Relaxed structures: R-3m PtCoO2(01-12) on Im-3m W(110)

5 cells of PtCoO2(01-12) on 12 of W(110), with [4-3-11] along [1-1-1]; the film is strained by +0.0% and −2.3% in the plane and +1.0% along its normal. The learned potential PET-MAD placed the film on the substrate, for up to three pairs of terminations. DFT then relaxed up to 6 Å on each side of the interface, with the rest of the substrate held and the rest of the film rigid, and the same atoms of each slab alone.

The interface (25 Co, 50 O, 25 Pt and 72 W atoms), relaxed in r2SCAN+rVV10:
172
Lattice="-8.2069 0 0 0.9119 -10.3168 0 0 0 38.4" pbc="T T F"
W -6.382 -9.024 7.485
W -3.647 -9.024 7.485
W -0.911 -9.024 7.485
W -7.294 -6.445 7.485
W -4.559 -6.445 7.485
W -1.823 -6.445 7.485
W -5.47 -3.866 7.485
W -2.735 -3.866 7.485
W 0.001 -3.866 7.485
W -6.382 -1.287 7.485
W -3.647 -1.287 7.485
W -0.911 -1.287 7.485
W -7.294 -10.315 9.636
W -4.558 -10.315 9.636
W -1.822 -10.315 9.636
W -5.47 -7.736 9.636
W -2.734 -7.736 9.636
W 0.001 -7.736 9.636
W -6.382 -5.157 9.636
W -3.646 -5.157 9.636
W -0.911 -5.157 9.636
W -7.294 -2.578 9.636
W -4.558 -2.578 9.636
W -1.823 -2.578 9.636
W -6.383 -9.027 11.864
W -3.647 -9.027 11.864
W -0.912 -9.027 11.864
W -7.295 -6.448 11.864
W -4.559 -6.448 11.864
W -1.824 -6.448 11.864
W -5.471 -3.869 11.864
W -2.736 -3.869 11.864
W 0 -3.869 11.864
W -6.383 -1.29 11.864
W -3.647 -1.29 11.864
W -0.912 -1.29 11.864
W -4.557 -10.314 14.09
W -5.465 -7.735 14.106
W -2.734 -7.732 14.103
W 0.006 -7.734 14.102
W -6.382 -5.159 14.11
W -3.656 -5.161 14.099
W -0.913 -5.16 14.101
W -7.297 -2.582 14.096
W -4.568 -2.58 14.097
W -1.826 -2.582 14.096
W -8.203 -0.004 14.09
W -2.735 0 14.09
W -6.354 -9.03 16.316
W -3.625 -9.037 16.337
W -0.898 -9.011 16.321
W -1.823 -6.432 16.321
W -2.749 -3.859 16.311
W -0.011 -3.882 16.338
W -6.381 -1.305 16.338
W -3.664 -1.288 16.301
W -0.919 -1.285 16.299
W -7.29 -6.444 16.356
W -4.56 -6.443 16.374
W -5.483 -3.875 16.35
W -7.26 -10.301 18.479
W -1.796 -10.284 18.521
W -5.49 -7.87 18.51
W 0.023 -7.726 18.535
W -7.328 -2.613 18.503
W -4.539 -2.557 18.537
W -1.877 -2.596 18.484
W -2.671 -7.72 18.551
W -6.435 -5.169 18.63
W -3.669 -5.096 18.555
W -0.967 -5.128 18.552
W -5.42 -0.014 18.591
O -4.869 -5.745 20.235
O -0.249 -1.691 20.196
O -6.691 -3.756 20.291
O -1.256 -9.949 20.438
O -3.067 -7.837 20.49
Co -4.857 -3.955 20.826
Co 0.56 -10.174 20.855
Co -1.276 -8.123 20.888
Pt -6.335 -7.086 20.926
Co -3.05 -6.03 20.889
Co -6.665 -1.89 20.862
Pt -3.587 -0.938 20.94
Pt -4.508 -9.126 20.998
Pt 0.099 -5.035 21.009
Pt -1.69 -2.987 21.018
O 0.482 -8.41 21.484
O -1.323 -6.342 21.515
O -3.142 -4.259 21.508
O -4.971 -2.227 21.508
O -6.822 -0.135 21.482
O -1.676 -8.485 22.806
O -3.504 -6.414 22.796
O -5.323 -4.362 22.786
O -7.144 -2.292 22.769
O -0.771 -0.24 22.827
Pt -3.09 -9.776 23.349
Co 0.095 -8.756 23.328
Co -1.726 -6.687 23.331
Co -3.552 -4.62 23.324
Co -5.375 -2.568 23.325
Co -7.203 -0.497 23.32
Pt -4.915 -7.7 23.36
Pt -6.721 -5.647 23.368
Pt -0.334 -3.583 23.361
Pt -2.175 -1.518 23.371
O -6.333 -9.012 23.878
O 0.054 -6.949 23.88
O -1.767 -4.882 23.882
O -3.6 -2.824 23.879
O -5.422 -0.762 23.872
O -7.578 -0.837 25.149
O -0.284 -9.088 25.152
O -2.108 -7.025 25.154
O -3.932 -4.962 25.151
O -5.758 -2.898 25.15
Co -6.714 -9.351 25.697
Pt -3.523 -8.32 25.697
Co -0.331 -7.288 25.697
Pt -5.347 -6.257 25.697
Co -2.155 -5.224 25.697
Pt -7.17 -4.194 25.697
Co -3.979 -3.161 25.697
Pt -0.787 -2.13 25.697
Co -5.802 -1.098 25.697
Pt -2.611 -0.067 25.697
O -4.939 -9.617 26.241
O -6.763 -7.553 26.241
O -0.38 -5.49 26.241
O -2.204 -3.427 26.241
O -4.028 -1.363 26.241
O -7.093 -9.687 27.509
O -0.71 -7.624 27.509
O -2.534 -5.561 27.509
O -4.358 -3.497 27.509
O -6.182 -1.434 27.509
Pt -2.132 -8.924 28.025
Pt -3.956 -6.86 28.025
Pt -5.779 -4.797 28.025
Pt -7.603 -2.734 28.025
Pt -1.22 -0.67 28.025
Co -5.325 -9.958 28.071
Co -7.149 -7.895 28.071
Co -0.766 -5.831 28.071
Co -2.59 -3.768 28.071
Co -4.413 -1.705 28.071
O -3.55 -10.223 28.596
O -5.373 -8.16 28.596
O -7.197 -6.096 28.596
O -0.814 -4.033 28.596
O -2.638 -1.97 28.596
O -5.696 -10.286 29.915
O 0.687 -8.222 29.915
O -1.137 -6.159 29.915
O -2.96 -4.096 29.915
O -4.784 -2.032 29.915
Pt -0.755 -9.54 30.362
Co -5.682 -8.43 30.401
Pt -2.578 -7.476 30.362
Co -7.505 -6.366 30.401
Pt -4.402 -5.413 30.362
Co -1.122 -4.303 30.401
Pt -6.226 -3.35 30.362
Co -2.946 -2.24 30.401
Pt -8.05 -1.286 30.362
Co -4.77 -0.176 30.401
O -3.959 -8.742 30.933
O -5.782 -6.679 30.933
O -7.606 -4.616 30.933
O -1.223 -2.552 30.933
O -3.047 -0.489 30.933

The strained slab of R-3m PtCoO2(01-12) alone (25 Co, 50 O and 25 Pt atoms), relaxed in r2SCAN+rVV10:
100
Lattice="-8.2069 0 0 0.9119 -10.3168 0 0 0 24" pbc="T T F"
O -1.264 -9.965 6.748
O -3.088 -7.901 6.748
O -4.912 -5.838 6.748
O -6.735 -3.775 6.748
O -0.352 -1.711 6.748
Co 0.452 -10.282 7.287
Pt -4.476 -9.165 7.321
Co -1.372 -8.218 7.287
Pt -6.3 -7.102 7.321
Co -3.195 -6.155 7.287
Pt 0.083 -5.039 7.321
Co -5.019 -4.091 7.287
Pt -1.741 -2.975 7.321
Co -6.843 -2.028 7.287
Pt -3.565 -0.912 7.321
O 0.462 -8.43 7.784
O -1.361 -6.366 7.783
O -3.185 -4.303 7.783
O -5.009 -2.239 7.783
O -6.833 -0.176 7.783
O -1.676 -8.485 9.104
O -3.499 -6.422 9.104
O -5.323 -4.358 9.104
O -7.147 -2.295 9.104
O -0.764 -0.232 9.104
Pt -3.089 -9.776 9.649
Co 0.105 -8.744 9.616
Pt -4.913 -7.712 9.649
Co -1.719 -6.681 9.616
Pt -6.736 -5.649 9.649
Co -3.543 -4.617 9.616
Pt -0.353 -3.586 9.649
Co -5.367 -2.554 9.616
Pt -2.177 -1.522 9.649
Co -7.19 -0.491 9.616
O -6.325 -9.007 10.177
O 0.058 -6.943 10.177
O -1.766 -4.88 10.177
O -3.59 -2.817 10.177
O -5.414 -0.753 10.177
O -0.278 -9.082 11.458
O -2.102 -7.018 11.457
O -3.925 -4.955 11.458
O -5.749 -2.892 11.458
O -7.573 -0.828 11.458
Co -6.708 -9.344 12.001
Pt -3.517 -8.314 12.001
Co -0.325 -7.281 12.001
Pt -5.341 -6.25 12.001
Co -2.149 -5.218 12.001
Pt -7.164 -4.187 12.001
Co -3.972 -3.154 12.001
Pt -0.781 -2.123 12.001
Co -5.796 -1.091 12.001
Pt -2.605 -0.06 12.001
O -4.933 -9.61 12.545
O -6.757 -7.547 12.545
O -0.374 -5.484 12.545
O -2.198 -3.42 12.545
O -4.021 -1.357 12.545
O -7.087 -9.681 13.813
O -0.704 -7.617 13.813
O -2.528 -5.554 13.813
O -4.352 -3.491 13.813
O -6.175 -1.427 13.813
Pt -2.126 -8.917 14.329
Pt -3.949 -6.854 14.329
Pt -5.773 -4.79 14.329
Pt -7.597 -2.727 14.329
Pt -1.214 -0.664 14.329
Co -5.319 -9.951 14.375
Co -7.143 -7.888 14.375
Co -0.76 -5.825 14.375
Co -2.584 -3.761 14.375
Co -4.407 -1.698 14.375
O -3.543 -10.216 14.9
O -5.367 -8.153 14.9
O -7.191 -6.09 14.9
O -0.808 -4.026 14.9
O -2.632 -1.963 14.9
O -5.69 -10.279 16.22
O 0.693 -8.216 16.22
O -1.13 -6.152 16.22
O -2.954 -4.089 16.22
O -4.778 -2.026 16.22
Pt -0.748 -9.533 16.666
Co -5.676 -8.423 16.705
Pt -2.572 -7.47 16.666
Co -7.499 -6.36 16.705
Pt -4.396 -5.406 16.666
Co -1.116 -4.296 16.705
Pt -6.22 -3.343 16.666
Co -2.94 -2.233 16.705
Pt -8.043 -1.28 16.666
Co -4.764 -0.17 16.705
O -3.952 -8.736 17.238
O -5.776 -6.672 17.238
O -7.6 -4.609 17.238
O -1.217 -2.546 17.238
O -3.041 -0.482 17.238
